Relaxed surfaces of HfIn4C4 (P-3m1)

Miller indices refer to the conventional cell with roughly a = 3.6 Å, c = 24.9 Å. A slab's termination, or an adsorbate's site, needn't be the most stable one. Unless it was free, the lattice is the bulk crystal's, which may come from another functional.

A (0001) slab (8 C, 2 Hf and 8 In atoms), relaxed in PBEsol with the first 10 atoms held:
18
Lattice="3.6043 0 0 -1.8021 3.1214 0 0 0 37.3894" pbc="T T F"
In 0 2.081 12.47
C 0 2.081 14.665
In 0 0 15.092
In 0 2.081 17.489
C 0 0 17.86
In 0 0 20.077
C 0 2.081 21.185
Hf 1.802 1.04 22.421
C 0 0 23.689
Hf 0 2.081 24.958
In 0 0 7.555
C 1.802 1.04 7.906
In 1.802 1.04 10.123
C 0 0 11.289
C 1.802 1.04 26.183
In 0 0 27.304
C 0 0 29.524
In 1.802 1.04 29.863
